Relaxed structures from a DFT study of an interstitial O2 molecule in amorphous InGaZnO4 of low density (5.53 g/cm³)

They can include metastable forms and reference structures, such as a clean host or a free molecule. Learned potentials proposed many of the starting structures, and made any amorphous part.

A periodic cell (Ga24In24O98Zn24, net moment 2 μB), relaxed in r2SCAN:
170
Lattice="13.2654 0 0 0 13.2654 0 0 0 13.2654" pbc="T T T"
In 7.648 1.771 0.081
O 2.986 5.647 0.065
O 11.399 3.036 0.214
Ga 2.837 1.712 0.286
Zn 13.156 2.238 0.735
Zn 10.422 9.518 0.666
O 6.738 8.682 0.828
O 5.567 4.183 0.88
O 8.746 10.739 1.027
O 6.316 0.444 1.087
O 3.657 8.643 1.052
O 1.951 0.405 1.315
O 8.017 5.723 1.266
Zn 10.011 5.961 1.26
O 4.192 11.969 1.254
In 10.059 12.417 1.296
In 5.136 10.016 1.406
Ga 2.337 11.833 1.377
Zn 3.767 4.666 1.577
O 3.205 2.838 1.679
O 0.367 6.441 1.798
Ga 7.59 7.423 1.816
O 9.441 7.825 1.767
O 12.154 12.527 1.752
O 8.186 2.77 1.863
Zn 10.247 3.049 1.864
Ga 7.113 4.267 1.855
O 0.608 5.288 2.056
O 11.25 9.817 2.374
Ga 5.424 13.019 2.531
O 10.249 1.252 2.575
O 10.728 4.761 2.599
O 0.175 2.157 2.668
Zn 3.396 7.801 2.719
O 1.443 11.028 2.746
Zn 8.073 10.721 2.866
O 4.021 5.974 2.955
Zn 12.717 10.906 2.987
O 6.158 11.195 2.993
In 2.317 1.612 3.087
Ga 10.202 8.621 3.26
O 9.191 12.255 3.325
In 12.099 0.704 3.357
O 6.627 7.353 3.401
O 3.909 9.851 3.534
O 3.937 0.338 3.594
O 6.681 4.506 3.68
In 8.478 0.972 3.777
O 6.466 0.534 4.016
Ga 5.524 5.976 3.979
O 11.255 7.381 4.125
O 2.13 7.999 4.13
O 8.741 9.361 4.081
Ga 11.006 5.541 4.201
Ga 2.001 9.9 4.155
Zn 0.026 3.205 4.494
O 12.208 12.294 4.536
O 0.054 9.758 4.594
Ga 5.232 10.592 4.556
O 1.912 2.816 4.667
O 8.997 2.711 4.921
Zn 7.397 8.291 4.924
Zn 10.245 11.829 4.937
Ga 8.019 4.269 4.95
O 9.317 5.626 5.011
O 11.946 1.924 5.131
O 12.462 4.855 5.143
Ga 4.967 0.443 5.157
O 4.842 6.212 5.661
In 2.888 6.968 5.715
In 12.105 8.477 5.689
O 5.926 9.357 5.692
O 2.08 10.931 5.749
O 4.899 11.956 5.798
O 9.434 0.194 5.85
Ga 10.364 1.856 5.969
O 10.897 10.362 5.964
In 13.226 11.321 6.079
O 4.54 1.865 6.206
In 2.971 3.321 6.353
O 2.019 5.191 6.408
O 7.176 4.434 6.544
O 0.303 7.273 6.54
Ga 0.189 5.468 6.589
O 7.618 7.329 6.635
Ga 9.239 6.491 6.695
O 10.579 7.715 7.069
In 3.599 10.788 7.136
O 2.97 8.448 7.212
Zn 5.878 5.673 7.28
O 1.476 2.385 7.478
Zn 8.556 0.393 7.604
O 7.171 1.795 7.637
O 12.92 9.823 7.627
O 9.803 5.088 7.724
In 6.401 8.791 7.662
In 10.062 9.628 7.688
O 10.015 2.095 7.776
Ga 5.472 2.437 7.75
O 4.512 4.079 7.791
Zn 1.059 8.562 7.773
O 13.003 12.448 7.905
In 8.404 3.507 7.999
O 8.079 9.975 7.977
O 12.971 4.826 8.27
O 2.772 12.315 8.268
In 1.216 0.532 8.371
O 4.818 9.887 8.623
O 5.511 7.088 8.666
Ga 0.702 3.392 8.868
Ga 12.634 10.994 9.061
O 4.832 1.532 9.195
In 3.514 7.896 9.216
O 7.972 12.843 9.242
In 11.064 5.469 9.291
O 10.83 10.626 9.339
O 13.045 1.898 9.516
Zn 11.073 2.111 9.46
O 7.232 4.218 9.457
Zn 3.787 4.661 9.488
O 1.486 8.603 9.629
Zn 7.949 10.869 9.611
Zn 6.303 0.474 9.725
O 2.181 3.433 9.958
Ga 3.224 12.393 10.052
O 2.707 6.161 10.192
O 2.115 0.565 10.339
O 11.743 7.223 10.263
O 10.967 3.787 10.478
O 9.251 6.164 10.525
O 5.029 12.348 10.513
O 10.239 0.854 10.642
Zn 3.682 2.061 10.613
Zn 6.22 7.398 10.576
O 6.991 9.243 10.634
In 0.549 7.064 10.714
In 5.076 10.213 10.8
O 3.001 10.743 10.843
O 0.005 11.025 10.782
Ga 7.981 4.906 10.942
O 4.428 8.22 11.139
Ga 8.752 13.197 11.133
Zn 0.661 1.51 11.245
Zn 10.527 10.527 11.213
O 4.314 3.907 11.317
O 8.69 11.347 11.335
O 0.23 5.193 11.522
Ga 1.436 10.061 11.49
O 7.058 0.636 11.617
Ga 10.365 7.189 11.587
O 6.558 5.935 11.678
In 2.157 4.499 11.83
O 7.499 3.569 12.242
Zn 11.772 4.489 12.175
O 1.303 8.365 12.238
O 9.784 8.839 12.156
O 4.019 1.133 12.335
Zn 10.871 1.548 12.322
Ga 5.763 4.386 12.333
O 12.718 0.818 12.562
In 7.775 9.837 12.614
O 1.441 2.654 12.712
In 3.193 7.554 12.67
O 5.834 10.809 12.736
In 5.386 12.863 12.652
O 10.957 6.1 12.911
O 11.12 11.157 12.909
In 12.911 12.101 13.016
O 9.332 0.501 13.103
O 1.463 11.187 13.115

A periodic cell (Ga24In24O98Zn24, net moment 2 μB), relaxed in HSE06:
170
Lattice="13.2654 0 0 0 13.2654 0 0 0 13.2654" pbc="T T T"
O 2.987 5.654 0.043
In 7.645 1.764 0.082
O 11.409 3.029 0.226
Ga 2.834 1.712 0.287
Zn 13.161 2.234 0.738
Zn 10.425 9.519 0.66
O 6.753 8.717 0.843
O 5.567 4.195 0.873
O 3.684 8.628 1.044
O 8.754 10.748 1.02
O 6.296 0.454 1.078
O 8.002 5.748 1.244
O 1.964 0.407 1.331
Zn 10.001 5.967 1.263
O 4.187 11.958 1.259
In 10.05 12.416 1.303
In 5.132 10.022 1.398
Ga 2.335 11.837 1.389
Zn 3.768 4.677 1.562
O 3.192 2.845 1.672
O 0.33 6.807 1.708
O 8.194 2.8 1.813
Ga 7.12 4.283 1.832
Ga 7.593 7.44 1.815
O 9.441 7.829 1.772
O 12.129 12.53 1.76
Zn 10.239 3.044 1.87
O 0.484 5.684 2.074
O 11.268 9.798 2.367
Ga 5.432 13.02 2.529
O 10.233 1.254 2.617
O 10.707 4.767 2.608
O 0.174 2.127 2.678
Zn 3.411 7.798 2.72
O 1.448 11.014 2.749
O 4.04 5.973 2.95
Zn 8.076 10.718 2.861
Zn 12.723 10.892 3
O 6.157 11.199 2.986
In 2.328 1.622 3.082
Ga 10.213 8.617 3.256
O 9.205 12.242 3.333
In 12.086 0.695 3.368
O 6.638 7.35 3.399
O 3.916 9.85 3.528
O 3.956 0.361 3.582
O 6.708 4.516 3.665
In 8.495 0.932 3.838
O 6.48 0.527 4.017
Ga 5.539 5.971 3.968
O 11.255 7.385 4.139
O 2.158 7.995 4.145
O 8.751 9.356 4.067
Ga 11.021 5.544 4.2
Ga 2.011 9.889 4.16
Zn 0.027 3.18 4.499
Ga 5.232 10.596 4.546
O 12.229 12.288 4.544
O 0.063 9.748 4.611
O 1.916 2.787 4.674
O 8.991 2.7 4.936
Ga 8.035 4.27 4.94
Zn 7.403 8.298 4.919
Zn 10.267 11.821 4.949
O 9.344 5.609 5.031
Ga 4.974 0.448 5.147
O 11.943 1.905 5.142
O 12.47 4.84 5.133
O 4.848 6.208 5.643
In 2.902 6.951 5.715
In 12.101 8.479 5.703
O 5.941 9.378 5.685
O 2.098 10.909 5.757
O 4.892 11.96 5.781
O 9.438 0.193 5.856
Ga 10.365 1.858 5.978
O 10.896 10.349 5.979
In 13.252 11.31 6.078
O 4.535 1.856 6.204
In 2.965 3.305 6.353
O 2.021 5.177 6.38
O 7.199 4.463 6.532
O 0.276 7.254 6.54
Ga 0.193 5.455 6.579
O 7.629 7.345 6.632
Ga 9.24 6.491 6.7
O 10.566 7.728 7.068
In 3.614 10.809 7.138
O 2.981 8.401 7.22
Zn 5.871 5.674 7.265
O 1.491 2.363 7.485
Zn 8.541 0.414 7.612
O 7.168 1.814 7.596
In 6.39 8.795 7.646
O 12.951 9.82 7.611
Ga 5.465 2.424 7.748
In 10.042 9.623 7.685
O 10.007 2.105 7.777
O 4.507 4.063 7.781
O 9.794 5.103 7.752
Zn 1.066 8.531 7.759
O 13.028 12.428 7.898
In 8.399 3.517 7.978
O 8.071 9.955 7.996
O 12.971 4.798 8.251
O 2.781 12.321 8.267
In 1.217 0.52 8.371
O 4.819 9.901 8.608
O 5.515 7.104 8.656
Ga 0.697 3.371 8.859
Ga 12.64 10.971 9.046
O 4.843 1.532 9.202
In 3.503 7.864 9.216
O 7.962 12.846 9.246
In 11.069 5.449 9.302
O 10.842 10.595 9.326
O 13.048 1.874 9.501
Zn 11.073 2.102 9.466
O 7.245 4.177 9.456
Zn 3.782 4.631 9.489
O 1.482 8.547 9.616
Zn 7.928 10.873 9.614
Zn 6.293 0.463 9.751
O 2.16 3.422 9.964
Ga 3.22 12.384 10.05
O 2.726 6.137 10.186
O 2.111 0.551 10.33
O 11.738 7.193 10.273
O 11.031 3.782 10.481
O 9.254 6.123 10.55
O 5.017 12.334 10.523
Zn 3.674 2.043 10.617
Zn 6.206 7.406 10.574
O 10.217 0.869 10.657
In 0.537 7.073 10.733
O 6.97 9.259 10.657
In 5.056 10.206 10.8
O 2.989 10.741 10.844
O 0.002 11.002 10.768
Ga 7.96 4.889 10.937
O 4.407 8.222 11.13
Ga 8.749 13.191 11.138
Zn 0.662 1.503 11.24
Zn 10.531 10.509 11.207
O 4.298 3.88 11.326
O 8.699 11.344 11.33
Ga 1.428 10.081 11.513
O 7.059 0.615 11.636
O 0.25 5.225 11.561
O 6.531 5.914 11.646
Ga 10.354 7.174 11.591
In 2.158 4.501 11.822
O 9.776 8.829 12.149
O 7.473 3.551 12.231
Zn 11.784 4.499 12.194
O 1.314 8.379 12.232
O 4 1.104 12.341
Zn 10.874 1.536 12.34
Ga 5.749 4.374 12.327
O 12.724 0.804 12.562
In 7.771 9.857 12.615
O 1.444 2.65 12.708
In 3.188 7.559 12.67
O 5.823 10.813 12.732
In 5.378 12.858 12.658
O 10.957 6.106 12.92
O 11.126 11.152 12.904
In 12.894 12.104 13.043
O 9.329 0.499 13.122
O 1.443 11.203 13.128

A periodic cell (Ga24In24O98Zn24, charge -1, net moment 1 μB), relaxed in r2SCAN:
170
Lattice="13.2654 0 0 0 13.2654 0 0 0 13.2654" pbc="T T T"
In 7.443 1.955 0.095
Ga 2.815 1.654 0.233
O 11.425 3.17 0.257
O 5.952 3.645 0.522
Zn 10.439 9.619 0.643
Zn 13.073 2.202 0.673
O 6.678 8.699 0.864
O 8.756 10.791 1.026
O 6.28 0.43 1.094
O 3.588 8.61 1.088
Zn 9.904 5.966 1.241
In 10.013 12.57 1.229
O 1.916 0.391 1.293
O 7.874 5.732 1.294
O 4.155 11.944 1.264
Ga 2.305 11.826 1.385
O 1.37 6.532 1.517
In 5.053 9.978 1.509
O 3.343 2.719 1.637
O 1.397 5.205 1.583
Zn 3.347 4.588 1.69
O 12.114 12.53 1.748
Zn 10.205 3.078 1.817
O 9.355 7.823 1.777
Ga 7.084 4.219 1.892
Ga 7.521 7.446 1.862
O 8.136 2.71 2.032
O 11.262 9.774 2.351
O 10.275 1.291 2.529
Zn 2.956 7.495 2.509
Ga 5.381 13.009 2.525
O 0.176 2.151 2.625
O 10.589 4.79 2.611
O 4.078 5.908 2.806
O 1.406 11.041 2.756
Zn 8.078 10.801 2.858
Zn 12.685 10.912 2.977
O 6.157 11.207 3.014
In 2.295 1.594 3.052
Ga 10.156 8.632 3.23
In 12.087 0.714 3.342
O 9.167 12.352 3.308
O 6.596 7.389 3.461
O 3.882 0.307 3.601
In 8.415 1.09 3.641
O 3.888 9.992 3.559
O 6.628 4.517 3.706
Ga 5.476 6.009 3.946
O 6.425 0.549 3.998
O 11.184 7.396 4.132
O 2.143 8.023 4.131
O 8.722 9.415 4.07
Ga 2.029 9.924 4.144
Ga 10.949 5.559 4.192
Zn -0.001 3.242 4.402
O 1.92 2.932 4.546
O 12.2 12.31 4.528
O 0.041 9.754 4.588
Ga 5.234 10.636 4.589
O 8.942 2.713 4.936
Zn 7.386 8.364 4.947
Zn 10.218 11.893 4.928
Ga 7.975 4.273 4.994
Ga 4.946 0.444 5.141
O 11.914 1.972 5.09
O 12.437 4.882 5.095
O 9.294 5.61 5.074
O 4.755 6.188 5.616
In 2.819 6.981 5.726
In 12.073 8.485 5.67
O 5.902 9.397 5.749
O 2.062 10.905 5.776
O 4.901 11.986 5.845
O 9.455 0.2 5.903
O 10.879 10.4 5.948
Ga 10.335 1.873 5.956
In 13.196 11.304 6.066
O 4.493 1.879 6.153
In 2.937 3.331 6.284
O 1.973 5.189 6.431
O 0.293 7.277 6.51
O 7.166 4.484 6.612
Ga 0.133 5.472 6.569
O 7.601 7.365 6.636
Ga 9.215 6.506 6.735
O 10.551 7.747 7.06
In 3.609 10.752 7.137
Zn 5.807 5.708 7.221
O 2.972 8.438 7.219
O 1.459 2.327 7.38
Zn 8.53 0.41 7.601
O 7.144 1.824 7.552
O 12.873 9.792 7.63
Ga 5.434 2.409 7.698
O 4.491 4.068 7.731
In 6.416 8.792 7.714
In 10.062 9.669 7.681
O 10.026 2.171 7.765
O 9.722 5.136 7.833
Zn 1.049 8.568 7.753
O 13.014 12.415 7.892
O 8.082 9.981 8.042
In 8.363 3.505 8.081
O 12.89 4.785 8.222
In 1.248 0.485 8.334
O 2.773 12.247 8.295
Ga 0.63 3.33 8.747
O 5.537 7.048 8.688
O 4.802 9.839 8.659
O 4.776 1.473 9.114
Ga 12.637 10.978 9.063
In 3.537 7.882 9.225
O 7.939 12.896 9.233
O 10.819 10.666 9.342
O 13.037 1.815 9.416
Zn 11.098 2.064 9.431
Zn 3.672 4.622 9.369
In 11.017 5.412 9.386
O 1.508 8.59 9.595
Zn 7.95 10.968 9.621
Zn 6.283 0.503 9.725
O 7.375 3.88 9.77
O 2.067 3.437 9.868
Ga 3.245 12.37 10.073
O 2.697 6.139 10.165
O 2.112 0.552 10.307
O 11.735 7.188 10.294
O 5.06 12.304 10.495
Zn 3.659 1.992 10.565
O 11.218 3.755 10.593
O 9.22 6.116 10.628
Zn 6.298 7.311 10.632
O 10.074 1.064 10.666
In 0.549 7.12 10.71
O 7.009 9.185 10.687
In 5.096 10.168 10.833
O 0.021 11.014 10.771
O 3.025 10.736 10.909
O 4.474 8.148 11.149
Zn 0.62 1.518 11.195
O 4.25 3.814 11.158
Ga 8.094 4.724 11.197
Zn 10.454 10.606 11.203
Ga 8.703 0.05 11.284
O 8.612 11.435 11.37
O 6.954 0.755 11.616
Ga 10.332 7.222 11.612
Ga 1.441 10.11 11.559
O 6.564 5.772 11.733
In 2.19 4.473 11.756
O 0.365 5.37 11.757
Zn 10.302 2.333 12.131
O 1.362 8.378 12.228
O 9.771 8.894 12.155
O 3.962 1.027 12.279
O 8.638 3.473 12.442
Ga 5.265 4.683 12.425
Zn 11.934 4.654 12.352
O 12.71 0.885 12.518
O 1.482 2.677 12.676
In 3.216 7.543 12.683
In 7.747 9.862 12.659
In 5.398 12.839 12.652
O 5.795 10.783 12.772
O 11.083 11.246 12.872
O 10.962 6.211 12.976
In 12.87 12.207 13
O 9.172 0.626 13.122
O 3.651 5.519 13.091
O 1.388 11.197 13.145

A periodic cell (Ga24In24O98Zn24, charge -1, net moment 1 μB), relaxed in HSE06:
170
Lattice="13.2654 0 0 0 13.2654 0 0 0 13.2654" pbc="T T T"
In 7.435 1.95 0.102
Ga 2.809 1.656 0.235
O 11.428 3.172 0.251
O 5.955 3.656 0.523
Zn 10.444 9.632 0.637
Zn 13.071 2.198 0.674
O 6.692 8.733 0.876
O 8.765 10.805 1.019
O 6.251 0.442 1.085
O 3.617 8.576 1.078
Zn 9.908 5.982 1.249
In 10.007 12.576 1.239
O 1.932 0.391 1.306
O 7.869 5.745 1.284
O 4.15 11.928 1.268
Ga 2.305 11.827 1.396
In 5.046 9.977 1.505
O 3.325 2.725 1.636
O 1.371 5.211 1.621
O 1.317 6.517 1.607
Zn 3.325 4.597 1.686
Zn 10.22 3.08 1.824
O 9.352 7.826 1.783
O 12.089 12.526 1.761
Ga 7.097 4.226 1.881
Ga 7.521 7.456 1.854
O 8.136 2.71 2.022
O 11.277 9.755 2.342
O 10.277 1.298 2.546
Zn 2.951 7.487 2.507
Ga 5.381 13.006 2.521
O 0.173 2.118 2.633
O 10.583 4.8 2.617
O 4.077 5.899 2.812
O 1.41 11.027 2.757
Zn 8.081 10.813 2.854
In 2.301 1.597 3.048
Zn 12.687 10.896 2.992
O 6.154 11.214 3.005
Ga 10.163 8.633 3.225
O 9.166 12.368 3.31
In 12.077 0.704 3.355
O 6.601 7.382 3.451
O 3.895 9.995 3.548
O 3.893 0.321 3.591
In 8.414 1.099 3.635
O 6.65 4.527 3.697
Ga 5.483 6.005 3.934
O 6.431 0.553 3.99
O 11.178 7.405 4.146
O 2.175 8.027 4.147
O 8.729 9.418 4.053
Ga 2.039 9.919 4.148
Ga 10.964 5.567 4.192
Zn 13.261 3.22 4.403
O 12.212 12.305 4.538
O 1.917 2.89 4.561
O 0.047 9.748 4.605
Ga 5.234 10.644 4.577
O 8.935 2.707 4.933
Zn 7.389 8.369 4.931
Zn 10.223 11.903 4.945
Ga 7.989 4.278 4.989
Ga 4.95 0.451 5.128
O 11.902 1.958 5.095
O 12.444 4.871 5.085
O 9.32 5.596 5.092
O 4.765 6.191 5.601
In 2.837 6.967 5.723
In 12.067 8.491 5.682
O 5.919 9.418 5.734
O 2.077 10.893 5.78
O 4.894 11.992 5.829
O 9.457 0.202 5.918
Ga 10.325 1.873 5.96
O 10.873 10.396 5.959
In 13.214 11.297 6.065
O 4.488 1.873 6.153
In 2.927 3.314 6.286
O 1.974 5.179 6.397
O 0.265 7.261 6.506
O 7.192 4.511 6.606
Ga 0.136 5.461 6.558
O 7.614 7.385 6.626
Ga 9.217 6.513 6.738
O 10.54 7.765 7.06
In 3.617 10.777 7.138
Zn 5.807 5.711 7.208
O 2.982 8.401 7.22
O 1.466 2.314 7.391
O 7.141 1.857 7.532
Zn 8.5 0.428 7.594
O 12.904 9.793 7.611
Ga 5.427 2.403 7.695
O 4.488 4.059 7.72
Zn 1.055 8.539 7.735
In 6.407 8.801 7.689
In 10.041 9.672 7.675
O 10.019 2.197 7.762
O 9.714 5.161 7.859
O 13.036 12.4 7.888
In 8.361 3.525 8.074
O 8.074 9.963 8.059
O 12.891 4.768 8.207
In 1.243 0.481 8.336
O 2.779 12.261 8.289
O 4.801 9.852 8.638
Ga 0.629 3.322 8.744
O 5.545 7.069 8.673
Ga 12.644 10.957 9.049
O 4.79 1.484 9.123
In 3.534 7.863 9.215
O 7.92 12.897 9.22
O 10.831 10.639 9.328
O 13.035 1.811 9.413
Zn 11.091 2.054 9.431
Zn 3.687 4.599 9.377
In 11.014 5.407 9.397
O 1.506 8.528 9.576
Zn 7.935 10.982 9.619
Zn 6.28 0.499 9.748
O 7.384 3.887 9.759
O 2.062 3.437 9.865
Ga 3.238 12.365 10.067
O 2.738 6.125 10.176
O 2.11 0.545 10.294
O 11.737 7.164 10.309
O 5.045 12.3 10.499
Zn 3.658 1.98 10.573
O 11.224 3.76 10.595
O 9.221 6.109 10.648
Zn 6.291 7.327 10.62
O 10.057 1.076 10.68
In 0.541 7.129 10.729
O 6.995 9.209 10.707
In 5.085 10.173 10.826
O 0.023 10.978 10.754
O 3.014 10.735 10.901
O 4.467 8.164 11.127
Zn 0.625 1.514 11.193
O 4.241 3.799 11.177
Ga 8.074 4.731 11.192
Zn 10.459 10.596 11.195
Ga 8.708 0.051 11.316
O 8.624 11.441 11.363
O 6.954 0.739 11.634
Ga 10.328 7.222 11.618
Ga 1.439 10.124 11.579
In 2.194 4.474 11.739
O 6.539 5.772 11.715
O 0.386 5.384 11.763
Zn 10.277 2.388 12.108
O 1.385 8.384 12.22
O 9.767 8.893 12.152
O 3.944 1.005 12.286
O 8.602 3.471 12.435
Ga 5.254 4.685 12.431
Zn 11.949 4.674 12.366
O 12.75 0.864 12.532
O 1.493 2.684 12.668
In 3.235 7.549 12.659
In 7.743 9.888 12.659
In 5.388 12.837 12.654
O 5.785 10.791 12.764
O 11.091 11.251 12.864
O 10.966 6.224 12.982
In 12.86 12.204 13.035
O 9.157 0.62 13.145
O 3.637 5.528 13.083
O 1.375 11.205 13.157

A periodic cell (Ga24In24O98Zn24, charge -2), relaxed in r2SCAN:
170
Lattice="13.2654 0 0 0 13.2654 0 0 0 13.2654" pbc="T T T"
In 7.479 1.943 0.104
Ga 2.851 1.635 0.268
O 11.454 3.19 0.265
O 6.027 3.595 0.495
Zn 10.435 9.609 0.638
Zn 13.116 2.245 0.682
O 1.612 5.082 0.858
O 1.675 6.571 0.906
O 6.673 8.706 0.893
O 8.755 10.783 1.03
O 6.307 0.414 1.118
O 3.529 8.656 1.135
Zn 9.899 5.953 1.223
In 10.015 12.553 1.246
O 1.922 0.401 1.341
O 7.869 5.718 1.305
O 4.154 11.953 1.294
Ga 2.302 11.835 1.395
Zn 3.405 4.606 1.571
In 5.02 9.962 1.552
O 3.415 2.705 1.657
Zn 10.223 3.071 1.814
O 9.345 7.806 1.769
O 12.116 12.518 1.752
Ga 7.097 4.193 1.898
Ga 7.506 7.431 1.867
O 8.162 2.696 2.056
Zn 2.757 7.375 2.403
O 11.241 9.768 2.355
O 10.289 1.286 2.545
Ga 5.382 13.011 2.546
O 0.184 2.17 2.646
O 10.584 4.791 2.612
O 1.398 11.025 2.749
O 3.928 5.836 2.919
Zn 8.065 10.789 2.858
Zn 12.679 10.898 2.974
O 6.154 11.211 3.037
In 2.323 1.632 3.071
Ga 10.135 8.617 3.225
In 12.109 0.713 3.336
O 9.16 12.341 3.309
O 6.553 7.351 3.452
O 3.893 0.32 3.632
O 3.887 10.015 3.612
In 8.421 1.088 3.654
O 6.605 4.497 3.703
Ga 5.418 5.976 3.928
O 6.431 0.556 4.024
O 11.17 7.393 4.133
O 2.105 8.007 4.077
O 8.683 9.377 4.053
Ga 2.033 9.907 4.13
Ga 10.933 5.555 4.198
Zn 13.257 3.231 4.434
O 12.192 12.309 4.53
O 1.898 2.886 4.615
O 0.027 9.757 4.588
Ga 5.24 10.66 4.622
Zn 7.345 8.327 4.942
Zn 10.213 11.898 4.93
O 8.934 2.724 4.952
Ga 7.949 4.278 5.001
O 11.91 1.953 5.104
O 12.419 4.873 5.106
O 9.27 5.617 5.07
Ga 4.953 0.465 5.17
O 4.768 6.18 5.628
In 2.843 6.991 5.665
In 12.042 8.502 5.671
O 5.911 9.405 5.761
O 2.059 10.891 5.773
O 9.43 0.202 5.893
O 10.838 10.395 5.947
O 4.909 12.006 5.881
Ga 10.327 1.867 5.957
In 13.214 11.316 6.057
O 4.49 1.902 6.184
In 2.934 3.358 6.327
O 1.972 5.219 6.4
O 0.253 7.282 6.494
O 7.155 4.495 6.628
Ga 0.135 5.478 6.568
O 7.593 7.368 6.649
Ga 9.202 6.502 6.743
O 10.529 7.754 7.065
O 2.99 8.425 7.185
In 3.595 10.756 7.151
Zn 5.772 5.697 7.253
O 1.48 2.388 7.468
Zn 8.512 0.418 7.605
O 7.122 1.83 7.557
O 12.878 9.813 7.61
Ga 5.413 2.416 7.747
Zn 1.059 8.573 7.694
In 6.395 8.785 7.728
In 10.032 9.672 7.69
O 10.013 2.142 7.766
O 4.468 4.08 7.809
O 9.739 5.127 7.822
O 13.013 12.439 7.874
In 8.371 3.503 8.073
O 8.056 9.982 8.063
O 12.905 4.801 8.229
O 2.782 12.291 8.279
In 1.232 0.519 8.356
O 5.522 7.049 8.709
O 4.784 9.84 8.668
Ga 0.644 3.379 8.853
Ga 12.631 10.997 9.043
O 4.763 1.474 9.161
In 3.519 7.879 9.241
O 7.936 12.898 9.241
O 10.816 10.669 9.335
O 13.029 1.837 9.445
Zn 11.084 2.065 9.434
In 11.052 5.427 9.377
Zn 3.628 4.618 9.479
O 1.503 8.582 9.527
Zn 7.904 10.968 9.642
Zn 6.288 0.518 9.754
O 7.452 3.776 9.814
O 2.051 3.446 10.007
Ga 3.275 12.411 10.056
O 2.69 6.164 10.242
O 2.106 0.557 10.317
O 11.73 7.24 10.265
O 5.083 12.295 10.5
Zn 3.621 2.024 10.606
O 11.139 3.743 10.566
O 9.268 6.108 10.598
O 10.117 1.011 10.678
In 0.555 7.136 10.691
Zn 6.256 7.312 10.679
O 6.985 9.191 10.706
O 0.013 11.081 10.747
In 5.058 10.159 10.864
O 3.008 10.775 10.875
Zn 0.63 1.538 11.222
O 4.246 3.802 11.22
Ga 8.194 4.689 11.187
O 4.438 8.156 11.185
Zn 10.448 10.604 11.198
Ga 8.717 0.038 11.287
O 8.606 11.426 11.379
O 0.278 5.27 11.483
Ga 1.427 10.176 11.545
O 6.975 0.743 11.636
Ga 10.351 7.234 11.592
O 6.676 5.75 11.681
In 2.159 4.543 11.984
Zn 10.359 2.283 12.149
O 1.316 8.46 12.158
O 9.762 8.893 12.152
O 3.959 0.986 12.29
Zn 11.928 4.654 12.32
Ga 5.378 4.671 12.388
O 12.673 0.919 12.527
O 8.708 3.457 12.47
O 1.499 2.622 12.714
In 3.136 7.529 12.747
In 7.729 9.857 12.671
In 5.413 12.831 12.673
O 5.78 10.778 12.796
O 11.088 11.235 12.871
O 10.962 6.214 12.963
In 12.854 12.238 12.987
O 9.198 0.611 13.132
O 3.964 5.609 13.099
O 1.388 11.259 13.132
